Relaxed structures: Fd-3m C(100) on Fm-3m NiO(100)

5 cells of C(100) on 2 of NiO(100), with [031] along [01-1]; the film is strained by +4.4% and +4.2% in the plane and −1.0% along its normal. The learned potential PET-MAD placed the film on the substrate, for up to three pairs of terminations. DFT then relaxed up to 6 Å on each side of the interface, with the rest of the substrate held and the rest of the film rigid, and the same atoms of each slab alone.

The strained slab of Fd-3m C(100) alone (C80H10), relaxed in r2SCAN+rVV10:
90
Lattice="0 5.8625 0 -5.8727 0 0 0 0 28" pbc="T T F"
C -2.35 2.644 6.924
C -4.284 0.757 7.086
C -0.213 4.212 7.1
C -3.682 5.374 7.1
C -0.818 5.459 7.091
C -5.702 0.619 7.742
C -3.32 1.835 7.704
C -1.152 3.09 7.686
C -4.665 4.354 7.747
C -2.253 5.418 7.749
C -0.455 1.889 8.557
C -4.037 3.096 8.57
C -2.729 0.749 8.694
C -1.774 4.229 8.691
C -5.184 5.418 8.785
C -1.614 1.324 9.534
C -5.182 2.479 9.469
C -2.88 3.647 9.537
C -3.981 0.145 9.592
C -0.512 4.824 9.587
C -1.069 0.143 10.441
C -4.583 1.321 10.419
C -2.245 2.485 10.419
C -5.781 3.649 10.417
C -3.426 4.83 10.445
C -5.77 0.726 11.308
C -3.421 1.898 11.308
C -1.072 3.071 11.308
C -4.595 4.243 11.308
C -2.246 5.416 11.308
C -2.833 0.726 12.189
C -0.484 1.898 12.189
C -4.008 3.071 12.189
C -1.659 4.243 12.189
C -5.183 5.416 12.189
C -4.008 0.14 13.07
C -1.659 1.312 13.07
C -5.183 2.485 13.07
C -2.833 3.657 13.07
C -0.484 4.83 13.07
C -1.072 0.14 13.95
C -4.595 1.312 13.95
C -2.246 2.485 13.95
C -5.77 3.657 13.95
C -3.421 4.83 13.95
C -5.77 0.726 14.831
C -3.421 1.898 14.831
C -1.072 3.071 14.831
C -4.595 4.243 14.831
C -2.246 5.416 14.831
C -2.833 0.726 15.712
C -0.484 1.898 15.712
C -4.008 3.071 15.712
C -1.659 4.243 15.712
C -5.183 5.416 15.712
C -4.008 0.14 16.589
C -1.659 1.312 16.589
C -5.183 2.485 16.589
C -2.834 3.657 16.589
C -0.485 4.83 16.589
C -1.072 0.14 17.468
C -4.595 1.312 17.468
C -2.246 2.485 17.468
C -5.77 3.657 17.468
C -3.421 4.83 17.468
C -5.771 0.729 18.342
C -3.422 1.901 18.342
C -1.073 3.074 18.342
C -4.597 4.246 18.342
C -2.248 5.419 18.342
C -2.837 0.734 19.234
C -0.488 1.906 19.234
C -4.012 3.079 19.234
C -1.662 4.251 19.234
C -5.186 5.424 19.234
C -3.943 0.01 20.061
C -1.594 1.183 20.061
C -5.118 2.355 20.061
C -2.769 3.528 20.061
C -0.42 4.7 20.061
H -1.146 0.282 20.335
H -4.669 1.455 20.335
H -2.32 2.627 20.335
H -5.844 3.8 20.335
H -3.495 4.973 20.335
H -4.139 0.405 21.058
H -1.79 1.577 21.058
H -5.313 2.75 21.058
H -2.964 3.922 21.058
H -0.615 5.095 21.058
